Relaxed surfaces of Cu2HgI4 (I-42m)

Miller indices refer to the conventional cell with roughly a = 6.1 Å, c = 12.2 Å. A slab's termination, or an adsorbate's site, needn't be the most stable one. Unless it was free, the lattice is the bulk crystal's, which may come from another functional.

A (101) slab (6 Cu, 3 Hg and 12 I atoms), relaxed in r2SCAN+rVV10:
21
Lattice="5.9841 0 0 -2.992 6.7565 0 0 0 29.3284" pbc="T T F"
I 1.289 6.029 6.82
I 1.667 2.123 8.37
Cu 0.414 4.309 8.421
Hg 5.799 0.039 9.012
I -1.464 4.702 10.024
Cu 2.946 2.694 10.559
I 4.359 0.691 11.371
I 1.332 3.438 12.446
Cu -0.01 1.382 13.272
I -1.347 6.25 13.912
Hg 2.952 4.107 14.664
I 4.637 1.963 15.416
Cu 2.982 0.074 16.056
I 1.332 4.776 16.883
I 1.367 0.766 17.957
Cu 2.946 5.519 18.769
I -1.464 3.511 19.304
Hg 2.807 1.417 20.316
Cu 0.414 3.905 20.907
I 1.667 6.091 20.959
I 1.289 2.184 22.509

A (100) slab (8 Cu, 4 Hg and 16 I atoms), relaxed in r2SCAN+rVV10:
28
Lattice="5.9841 0 0 0 12.1158 0 0 0 26.552" pbc="T T F"
I 1.313 4.323 6.96
I 4.671 7.792 6.96
Hg 2.992 6.058 8.304
Cu 0.417 3.514 9.156
Cu 5.567 8.602 9.156
I 1.66 1.511 10.048
I 4.324 10.605 10.048
I 4.501 4.597 10.35
I 1.483 7.519 10.35
Cu 2.957 3.031 11.708
Cu 3.027 9.084 11.708
Hg 0 0 11.814
I 1.315 4.448 13.148
I 4.669 7.668 13.148
I 4.307 1.61 13.404
I 1.677 10.506 13.404
Hg 2.992 6.058 14.738
Cu 5.949 3.026 14.844
Cu 0.035 9.089 14.844
I 1.509 1.461 16.202
I 4.475 10.655 16.202
I 4.652 4.547 16.504
I 1.332 7.569 16.504
Cu 3.409 2.544 17.396
Cu 2.575 9.572 17.396
Hg 0 0 18.248
I 4.306 1.735 19.592
I 1.679 10.381 19.592

A (110) slab (8 Cu, 4 Hg and 16 I atoms), relaxed in r2SCAN+rVV10 with the first 14 atoms held:
28
Lattice="7.3894 0 0 -2.5433 6.9379 0 0 0 29.3047" pbc="T T F"
I 6.128 0.881 11.371
Cu 3.695 0 11.586
Cu -1.272 3.469 11.586
I 1.162 4.35 11.801
Hg 0 0 13.702
I 2.596 1.03 13.702
I 4.773 4.146 13.702
I 1.162 4.35 15.603
Cu 3.695 0 15.818
Cu -1.272 3.469 15.818
I 6.128 0.881 16.032
I 2.35 0.677 17.933
Hg 2.423 3.469 17.933
I 5.019 4.499 17.933
I 6.21 0.823 7.001
I 1.117 4.382 7.026
Cu -0.927 3.104 7.924
Cu 1.612 6.74 7.924
Hg 2.405 3.482 9.398
I 2.373 0.653 9.455
I 5.05 4.485 9.455
I 6.019 0.957 19.839
Cu 3.581 0.017 20.134
Cu 6.062 3.57 20.134
I 1.136 4.368 20.308
Hg -2.106 6.632 21.504
I 2.665 1.002 22.332
I 4.823 4.091 22.332

A (102) slab (10 Cu, 5 Hg and 20 I atoms), relaxed in r2SCAN+rVV10:
35
Lattice="5.9841 0 0 0 17.0303 0 0 0 23.0445" pbc="T T F"
I 1.261 6.325 6.833
I 1.479 14.557 6.77
I 1.641 2.185 7.134
I 1.517 10.453 7.054
Cu 0.395 12.521 7.805
Cu 0.372 4.235 7.868
Hg 0.458 16.772 7.917
Hg 2.775 6.601 9.133
I 4.61 8.701 9.186
Cu 2.851 10.646 9.207
I 4.289 12.851 9.17
Cu 2.911 2.17 9.431
I 4.474 4.222 9.503
I 4.277 16.988 9.6
I 1.31 2.228 11.45
Cu 5.912 8.577 11.387
I 1.587 10.567 11.5
Hg 5.832 12.825 11.522
I 1.587 15.083 11.544
I 1.31 6.392 11.595
Cu 5.912 0.043 11.658
I 4.277 8.662 13.444
I 4.474 4.398 13.542
Cu 2.911 6.449 13.614
Cu 2.851 15.004 13.837
Hg 2.775 2.018 13.911
I 4.289 12.799 13.874
I 4.61 16.948 13.859
Hg 0.458 8.878 15.127
Cu 0.372 4.384 15.176
Cu 0.395 13.129 15.24
I 1.641 6.435 15.91
I 1.517 15.197 15.991
I 1.261 2.294 16.211
I 1.479 11.093 16.275

A (103) slab (8 Cu, 4 Hg and 16 I atoms), relaxed in r2SCAN+rVV10:
28
Lattice="5.9841 0 0 -2.992 10.8291 0 0 0 26.6235" pbc="T T F"
I 1.468 5.215 6.781
I 1.451 9.351 7.304
Cu 0.385 7.146 7.892
I 4.612 3.121 8.566
Hg 3.482 0.601 8.749
Cu 2.803 5.013 8.926
I -1.725 7.181 9.283
I 1.28 0.383 10.446
Cu -0.034 2.618 10.73
I 1.623 4.542 11.196
Hg -0.141 6.72 11.549
I 1.546 8.985 11.992
Cu 2.9 0.107 12.477
I 4.313 2.275 12.721
I -1.671 6.32 13.902
Cu 2.9 8.488 14.147
I -1.446 10.44 14.632
Hg -0.141 1.875 15.075
I 1.624 4.053 15.426
Cu -0.033 5.977 15.893
I 1.281 8.212 16.178
I 4.259 1.415 17.341
Cu 2.803 3.583 17.697
Hg 3.483 7.994 17.875
I -1.371 5.474 18.057
Cu 0.385 1.45 18.732
I -1.542 10.074 19.321
I 1.469 3.38 19.842

A (211) slab (10 Cu, 5 Hg and 20 I atoms), relaxed in r2SCAN+rVV10 with the first 13 atoms held:
35
Lattice="7.3894 0 0 0.1203 11.2342 0 0 0 27.0804" pbc="T T F"
I 7.316 2.586 11.192
I 6.248 9.54 11.968
Cu 3.815 10.437 12.101
I 5.139 5.473 12.366
Hg 2.543 6.427 12.754
I 3.705 1.681 12.877
Cu 1.272 2.417 13.407
I 2.47 9.013 13.806
I 1.282 4.733 14.581
Cu 6.238 5.63 14.714
I 0.173 0.666 14.98
Hg 4.966 1.62 15.367
I 6.248 8.108 15.49
I 0.397 3.729 6.898
I 6.161 11.173 7.46
Hg 5.689 4.796 8.241
I 4.952 7.394 8.487
Cu 4.106 0.739 8.817
I 3.632 3.15 9.274
Cu 1.069 4.034 9.371
I 2.66 10.258 9.772
Hg 7.224 0.019 9.964
I 1.232 6.481 10.209
Cu 6.177 7.243 10.755
Cu 3.786 8.896 16.046
I 4.827 4.302 16.433
I 3.754 11.214 17.224
Cu 1.157 0.928 17.365
I 2.583 7.349 17.738
Cu 6.59 4.559 18.213
Hg 6.78 8.352 18.226
Cu 4.748 6.289 18.343
I 1.313 3.249 18.418
I 7.481 10.777 19.2
I 6.407 6.235 20.19

A (001) slab (6 Cu, 3 Hg and 12 I atoms), relaxed in r2SCAN+rVV10:
21
Lattice="5.9841 0 0 0 5.9841 0 0 0 32.4538" pbc="T T F"
I 1.775 1.406 8.228
I 4.209 4.578 8.228
Cu 0 2.992 8.371
Hg 0 0 9.949
I 4.366 1.631 11.612
I 1.619 4.353 11.612
Cu 2.992 0 13.091
Cu 0 2.992 13.109
I 1.365 1.359 14.588
I 4.62 4.625 14.588
Hg 2.992 2.992 16.227
I 4.62 1.359 17.866
I 1.365 4.625 17.866
Cu 0 2.992 19.344
Cu 2.992 0 19.363
I 1.619 1.631 20.841
I 4.366 4.353 20.841
Hg 0 0 22.505
Cu 0 2.992 24.083
I 4.209 1.406 24.226
I 1.775 4.578 24.226

A (101) slab (8 Cu, 4 Hg and 16 I atoms), relaxed in r2SCAN+rVV10 with the first 10 atoms held:
28
Lattice="5.9841 0 0 -2.992 6.7565 0 0 0 34.6937" pbc="T T F"
I -1.344 6.216 13.868
Hg 2.992 4.107 14.664
I 4.64 1.997 15.46
Cu 2.992 0.066 16.006
I 1.344 4.756 16.823
I 1.344 0.807 17.871
Cu 2.992 5.497 18.688
I -1.344 3.566 19.233
Hg 2.992 1.457 20.03
I 1.648 6.104 20.826
I 1.303 6.029 6.838
I 1.678 2.114 8.38
Cu 0.427 4.301 8.43
Hg 5.812 0.034 9.033
I -1.455 4.689 10.029
Cu 2.952 2.685 10.568
I 4.368 0.688 11.393
I 1.342 3.421 12.46
Cu -0.01 1.379 13.309
Cu -0.01 4.184 21.385
I 1.342 2.142 22.233
I -1.616 4.875 23.301
Cu 2.952 2.878 24.126
I 4.529 0.874 24.665
Hg -0.172 5.529 25.661
Cu 0.427 1.262 26.263
I 1.678 3.449 26.314
I -1.689 6.291 27.856
